Relaxed surfaces of MgGeI4 (C2/m)

Miller indices refer to the conventional cell with roughly a = 15.2 Å, b = 4.1 Å, c = 7.1 Å, beta = 117.9°. A slab's termination, or an adsorbate's site, needn't be the most stable one. Unless it was free, the lattice is the bulk crystal's, which may come from another functional.

A (100) slab (2 Ge, 8 I and 2 Mg atoms), relaxed in r2SCAN+rVV10:
12
Lattice="4.1293 0 0 0 7.1838 0 0 0 24.4425" pbc="T T F"
I 0 2.38 6.995
I 2.065 6.072 7.032
Mg 0 0.044 8.74
Ge 2.065 3.634 8.738
I 2.065 1.2 10.448
I 0 4.888 10.478
I 0 2.492 13.994
I 2.065 5.988 13.964
Ge 0 0.058 15.705
Mg 2.065 3.648 15.702
I 2.065 1.312 17.447
I 0 4.804 17.41

A (40-1) slab (4 Ge, 16 I and 4 Mg atoms), relaxed in r2SCAN+rVV10 with the first 10 atoms held:
24
Lattice="4.1293 0 0 2.0647 12.709 0 0 0 29.1929" pbc="T T F"
Ge 4.129 3.556 11.739
I 2.065 5.524 12.527
I 2.065 11.349 12.817
Mg 2.065 0.504 13.634
I 4.129 2.369 14.452
I 4.129 8.194 14.741
Ge 2.065 10.162 15.53
I 4.129 12.13 16.318
I 2.065 5.246 16.608
Mg 4.129 7.111 17.425
I 2.065 7.598 7.059
Ge 4.129 9.71 7.97
I 2.065 11.597 8.634
I 4.129 4.63 8.961
Mg 2.065 6.512 9.682
I 4.129 8.489 10.502
I 2.065 1.577 10.928
I 2.065 8.987 18.274
I 4.129 2.081 18.498
Ge 2.065 4.065 19.386
I 4.129 6.037 20.18
I 4.129 11.734 20.92
Mg 4.129 0.913 21.062
I 2.065 2.766 22.119

A (100) slab (3 Ge, 12 I and 3 Mg atoms), relaxed in r2SCAN+rVV10 with the first 6 atoms held:
18
Lattice="4.1293 0 0 0 7.1838 0 0 0 31.1486" pbc="T T F"
I 0 2.499 13.896
I 2.065 5.988 13.866
Ge 0 0.06 15.574
Mg 2.065 3.652 15.574
I 2.065 1.316 17.283
I 0 4.805 17.253
I 0 2.386 6.901
I 2.065 6.076 6.94
Mg 0 0.048 8.647
Ge 2.065 3.638 8.645
I 2.065 1.203 10.356
I 0 4.89 10.389
I 0 2.414 20.76
I 2.065 6.101 20.792
Mg 0 0.072 22.501
Ge 2.065 3.665 22.504
I 2.065 1.227 24.209
I 0 4.918 24.247
